Relaxed structures: I41/amd Sn(100) on P213 CoSi(110)

6 cells of Sn(100) on 4 of CoSi(110), with [001] along [1-10]; the film is strained by +0.0% and −2.9% in the plane and +1.0% along its normal. The learned potential PET-MAD placed the film on the substrate, for up to three pairs of terminations. DFT then relaxed up to 6 Å on each side of the interface, with the rest of the substrate held and the rest of the film rigid, and the same atoms of each slab alone.

The interface (Co64Si64Sn48), relaxed in r2SCAN+rVV10:
176
Lattice="0 6.1884 0 -17.5035 0 0 0 0 35.84" pbc="T T F"
Si -14.853 6.063 6.598
Si -10.477 6.063 6.598
Si -6.101 6.063 6.598
Si -1.725 6.063 6.598
Si -15.764 3.649 7.156
Si -11.388 3.649 7.156
Si -7.012 3.649 7.156
Si -2.636 3.649 7.156
Co -17.019 5.526 7.172
Co -12.643 5.526 7.172
Co -8.267 5.526 7.172
Co -3.891 5.526 7.172
Co -13.614 3.165 7.814
Co -9.238 3.165 7.814
Co -4.862 3.165 7.814
Co -0.487 3.165 7.814
Co -15.758 1.526 7.986
Co -11.382 1.526 7.986
Co -7.006 1.526 7.986
Co -2.63 1.526 7.986
Si -13.529 1.011 8.491
Si -9.153 1.011 8.491
Si -4.778 1.011 8.491
Si -0.402 1.011 8.491
Co -14.852 5.308 8.732
Co -10.476 5.308 8.732
Co -6.1 5.308 8.732
Co -1.724 5.308 8.732
Si -17.094 4.651 9.243
Si -12.718 4.651 9.243
Si -8.342 4.651 9.243
Si -3.966 4.651 9.243
Si -14.909 3.07 9.607
Si -10.533 3.07 9.607
Si -6.157 3.07 9.607
Si -1.781 3.07 9.607
Si -15.726 0.593 10.179
Si -11.351 0.593 10.179
Si -6.975 0.593 10.179
Si -2.599 0.593 10.179
Co -17.038 2.43 10.204
Co -12.662 2.43 10.204
Co -8.286 2.43 10.204
Co -3.91 2.43 10.204
Co -13.594 0.003 10.852
Co -9.218 0.003 10.852
Co -4.842 0.003 10.852
Co -0.467 0.003 10.852
Co -15.777 4.641 11.1
Co -11.401 4.641 11.1
Co -7.025 4.641 11.1
Co -2.65 4.641 11.1
Co -14.852 2.203 11.738
Co -10.476 2.203 11.738
Co -6.1 2.203 11.738
Co -1.725 2.203 11.738
Si -13.537 4.063 11.726
Si -9.162 4.063 11.726
Si -4.786 4.063 11.726
Si -0.41 4.063 11.726
Si -17.094 1.547 12.303
Si -12.718 1.547 12.303
Si -8.342 1.547 12.303
Si -3.966 1.547 12.303
Si -14.906 0 12.69
Si -10.53 0 12.69
Si -6.154 0 12.69
Si -1.778 0 12.69
Si -15.733 3.667 13.285
Si -11.356 3.677 13.278
Si -6.975 3.67 13.284
Si -2.602 3.663 13.293
Co -17.047 5.54 13.282
Co -8.291 5.545 13.275
Co -3.914 5.534 13.286
Co -12.673 5.554 13.274
Co -13.584 3.101 13.911
Co -9.208 3.098 13.904
Co -4.828 3.087 13.923
Co -0.461 3.087 13.925
Co -15.782 1.536 14.189
Co -7.024 1.541 14.172
Co -2.652 1.529 14.19
Co -11.406 1.554 14.177
Si -13.539 0.978 14.835
Si -9.169 0.977 14.809
Si -4.79 0.951 14.829
Si -0.418 0.953 14.834
Co -14.857 5.296 14.832
Co -10.484 5.309 14.816
Co -6.1 5.279 14.824
Co -1.734 5.281 14.844
Si -17.097 4.648 15.399
Si -3.957 4.641 15.423
Si -12.713 4.687 15.377
Si -8.344 4.664 15.39
Si -14.918 3.083 15.767
Si -10.528 3.119 15.763
Si -6.157 3.077 15.783
Si -1.793 3.071 15.798
Co -17.044 2.422 16.344
Co -12.667 2.493 16.328
Co -8.291 2.462 16.319
Si -6.983 0.546 16.388
Si -11.329 0.602 16.442
Co -3.927 2.419 16.352
Si -2.605 0.521 16.46
Si -15.702 0.552 16.456
Co -9.199 0.04 16.998
Co -4.851 6.156 17.047
Co -13.56 0.092 17.054
Co -0.452 6.174 17.076
Co -15.805 4.596 17.234
Co -11.44 4.657 17.222
Co -7.068 4.597 17.254
Co -2.684 4.577 17.316
Si -0.423 4.042 17.846
Si -13.581 4.14 17.765
Co -6.123 2.139 17.911
Co -1.695 2.166 17.916
Co -10.458 2.267 17.863
Si -4.819 4.016 17.863
Si -9.22 4.155 17.869
Co -14.841 2.247 17.953
Si -16.994 1.523 18.44
Si -3.915 1.521 18.448
Si -8.358 1.618 18.402
Si -12.646 1.798 18.482
Sn -6.47 6.022 19.373
Sn -11.898 5.668 19.591
Sn -1.524 6.164 19.555
Sn -15.65 4.067 19.866
Sn -14.848 0.743 20.163
Sn -6.631 3.095 20.343
Sn -3.507 3.85 20.385
Sn -9.727 3.037 20.514
Sn -0.768 2.857 20.635
Sn -9.185 6.167 20.816
Sn -12.759 3.173 21.038
Sn -4.217 0.631 21.08
Sn -15.098 1.104 23.267
Sn -6.359 1.826 23.396
Sn -0.455 1.811 23.466
Sn -15.147 4.231 23.508
Sn -9.301 4.308 23.511
Sn -3.468 4.522 23.461
Sn -12.226 4.918 23.538
Sn -6.399 4.973 23.533
Sn -0.523 4.974 23.495
Sn -9.272 1.247 23.586
Sn -12.198 1.707 23.602
Sn -3.371 1.496 23.747
Sn -15.132 0.236 26.484
Sn -9.297 0.236 26.484
Sn -3.462 0.236 26.484
Sn -12.218 2.626 26.487
Sn -6.384 2.626 26.487
Sn -0.549 2.626 26.487
Sn -15.132 3.33 26.484
Sn -9.297 3.33 26.484
Sn -3.462 3.33 26.484
Sn -12.218 5.72 26.487
Sn -6.384 5.72 26.487
Sn -0.549 5.72 26.487
Sn -15.144 1.048 29.383
Sn -9.31 1.048 29.383
Sn -3.475 1.048 29.383
Sn -12.227 1.83 29.392
Sn -6.393 1.83 29.392
Sn -0.558 1.83 29.392
Sn -15.144 4.142 29.383
Sn -9.31 4.142 29.383
Sn -3.475 4.142 29.383
Sn -12.227 4.924 29.392
Sn -6.393 4.924 29.392
Sn -0.558 4.924 29.392

The strained slab of I41/amd Sn(100) alone (Sn48), relaxed in r2SCAN+rVV10:
48
Lattice="0 6.1884 0 -17.5035 0 0 0 0 22.4" pbc="T T F"
Sn -15.114 0.14 6.825
Sn -9.286 0.146 6.823
Sn -3.452 0.097 6.843
Sn -15.114 3.235 6.824
Sn -9.286 3.24 6.822
Sn -3.452 3.191 6.844
Sn -12.199 2.901 6.937
Sn -6.372 2.897 6.932
Sn -12.199 5.995 6.936
Sn -6.372 5.992 6.932
Sn -0.529 2.941 6.951
Sn -0.529 6.035 6.952
Sn -15.112 1.103 9.675
Sn -9.284 1.102 9.675
Sn -3.452 1.129 9.676
Sn -12.197 1.722 9.724
Sn -6.37 1.726 9.723
Sn -0.528 1.688 9.724
Sn -15.112 4.197 9.675
Sn -9.284 4.196 9.674
Sn -3.452 4.224 9.677
Sn -12.197 4.817 9.724
Sn -6.37 4.82 9.722
Sn -0.528 4.782 9.724
Sn -15.114 0.241 12.661
Sn -9.279 0.241 12.661
Sn -3.445 0.241 12.661
Sn -12.201 2.631 12.664
Sn -6.366 2.631 12.664
Sn -0.532 2.631 12.664
Sn -15.114 3.335 12.661
Sn -9.279 3.335 12.661
Sn -3.445 3.335 12.661
Sn -12.201 5.725 12.664
Sn -6.366 5.725 12.664
Sn -0.532 5.725 12.664
Sn -15.127 1.053 15.56
Sn -9.292 1.053 15.56
Sn -3.458 1.053 15.56
Sn -12.21 1.835 15.569
Sn -6.375 1.835 15.569
Sn -0.541 1.835 15.569
Sn -15.127 4.147 15.56
Sn -9.292 4.147 15.56
Sn -3.458 4.147 15.56
Sn -12.21 4.929 15.569
Sn -6.375 4.929 15.569
Sn -0.541 4.929 15.569
